Relaxed structures from a DFT study of the aqueous equilibrium [Au(H2O)2]⁺ ⇌ [Au(OH)(H2O)] + H⁺

They can include metastable forms and fragments. Learned potentials proposed many of the starting structures.

A dissolved species (1 Au, 4 H and 2 O atoms, charge +1, singlet), relaxed in B3LYP-D4 in a continuum of water:
7
pbc="F F F"
Au -0.046 0.018 0.17
O 1.943 0.031 0.744
O -2.055 0.018 -0.329
H -2.23 -0.457 -1.163
H 2.265 -0.852 1.008
H -2.41 0.917 -0.456
H 2.533 0.325 0.025

A dissolved species (1 Au, 4 H and 2 O atoms, charge +1, singlet), relaxed in B3LYP-D4 in a continuum of water:
7
pbc="F F F"
Au -0.051 0.203 0.002
O 1.923 0.748 0.315
O -2.053 -0.242 -0.29
H -2.397 -0.861 0.38
H 2.283 0.376 1.141
H 2.515 0.439 -0.396
H -2.221 -0.664 -1.152

A dissolved species (1 Au, 4 H and 2 O atoms, charge +1, singlet), relaxed in B3LYP-D4 in a continuum of water:
7
pbc="F F F"
Au 0.143 0.052 0.003
O -0.009 0.426 2.033
O 0.369 -0.31 -2.022
H -0.097 1.376 2.235
H -0.485 -0.406 -2.484
H -0.784 -0.006 2.437
H 0.863 -1.131 -2.201

A dissolved species with 12 outer waters (1 Au, 28 H and 14 O atoms, charge +1, singlet), relaxed in B3LYP-D4 in a continuum of water:
43
pbc="F F F"
Au -1.603 0.21 -0.084
O 0.276 0.793 0.484
O -3.492 -0.32 -0.672
H -4.038 -0.655 0.109
H 0.684 0.155 1.15
H 0.925 0.793 -0.305
H -3.43 -1.106 -1.297
O 2.005 0.644 -1.42
H 2.525 1.481 -1.554
H 2.606 -0.004 -0.974
O -4.649 -3.768 -0.094
H -4.111 -3.426 -0.845
H -4.098 -4.446 0.326
O 2.25 1.374 3.756
H 1.763 2.053 3.233
H 1.855 1.4 4.641
O -4.941 -1.402 1.23
H -4.86 -2.325 0.875
H -4.502 -1.418 2.095
O 0.268 -0.386 -3.266
H -0.5 0.205 -3.233
H 0.921 0.017 -2.643
O 3.397 2.94 -1.714
H 3.21 3.494 -0.913
H 3.105 3.475 -2.468
O 3.414 -1.111 0.123
H 3.421 -2.037 -0.164
H 2.809 -1.086 0.899
O 0.939 3.044 1.972
H 0.573 2.33 1.402
H 0.177 3.574 2.255
O -3.239 -2.505 -2.129
H -3.58 -2.538 -3.035
H -2.251 -2.639 -2.193
O 1.576 -0.718 2.19
H 1.121 -1.427 2.67
H 1.842 -0.039 2.869
O -0.564 -2.752 -2.185
H -0.234 -1.892 -2.557
H -0.271 -2.752 -1.261
O 2.871 4.396 0.538
H 2.183 3.934 1.075
H 3.65 4.441 1.114

A dissolved species with 12 outer waters (1 Au, 28 H and 14 O atoms, charge +1, singlet), relaxed in B3LYP-D4 in a continuum of water:
43
pbc="F F F"
Au -1.591 1.894 0.756
O 0.349 2.485 1.09
O -3.501 1.216 0.478
H -3.46 0.212 0.66
H 0.754 1.764 1.679
H 0.86 2.414 0.232
H -3.781 1.316 -0.486
O 5.614 -0.615 0.245
H 6.013 -0.615 -0.64
H 6.117 0.054 0.737
O 1.684 1.937 -1.16
H 1.025 1.374 -1.632
H 2.001 2.591 -1.802
O 2.898 -0.165 0.241
H 3.877 -0.286 0.215
H 2.69 0.628 -0.3
O -3.223 -1.315 0.956
H -3.317 -1.777 0.087
H -2.266 -1.394 1.196
O 1.019 -1.878 -0.692
H 1.817 -1.375 -0.387
H 1.346 -2.684 -1.12
O -0.55 -1.586 1.615
H -0.02 -0.855 2
H -0.057 -1.812 0.796
O -0.301 0.159 -1.925
H -0.82 0.496 -1.172
H 0.144 -0.649 -1.561
O -2.625 -0.511 -3.187
H -1.712 -0.301 -2.866
H -2.561 -0.62 -4.148
O 1.306 0.443 2.385
H 1.744 0.532 3.265
H 2.002 0.166 1.74
O -4.24 1.383 -2.044
H -3.667 0.746 -2.539
H -4.054 2.251 -2.434
O 2.408 0.706 4.892
H 2.843 -0.102 5.206
H 3.093 1.391 4.956
O -3.575 -2.484 -1.512
H -3.061 -3.294 -1.645
H -3.222 -1.843 -2.174

A dissolved species with 12 outer waters (1 Au, 28 H and 14 O atoms, charge +1, singlet), relaxed in B3LYP-D4 in a continuum of water:
43
pbc="F F F"
Au 0.363 1.69 -0.663
O 2.378 1.511 -0.961
O -1.653 1.91 -0.377
H -1.905 1.582 0.542
H 2.837 1.193 -0.122
H 2.578 0.816 -1.668
H -2.178 1.363 -1.037
O -3.038 0.444 -2.08
H -4.007 0.645 -1.987
H -2.815 0.639 -3.004
O 2.941 -0.34 -2.728
H 2.702 -1.195 -2.289
H 2.38 -0.29 -3.517
O -0.011 -1.686 -0.189
H -0.88 -1.905 -0.619
H 0.141 -0.753 -0.428
O 1.531 0.686 3.193
H 2.243 0.692 2.515
H 1.033 1.524 3.058
O -5.657 0.973 -1.656
H -6.263 0.344 -2.08
H -5.946 1.843 -1.975
O 3.522 0.615 1.226
H 3.762 -0.342 1.071
H 4.351 1.062 1.456
O 2.308 -2.559 -1.268
H 2.265 -3.445 -1.659
H 1.405 -2.368 -0.902
O -2.434 -2.138 -1.309
H -2.427 -2.712 -2.09
H -2.686 -1.245 -1.646
O 4.087 -1.963 0.73
H 3.901 -2.529 1.494
H 3.457 -2.26 0.028
O -0.528 -1 2.484
H -0.337 -1.324 1.575
H 0.268 -0.468 2.736
O -2.117 1.105 2.068
H -1.612 0.259 2.249
H -3.016 0.981 2.408
O -0.133 2.913 2.826
H 0.106 3.365 2.002
H -0.919 2.371 2.591
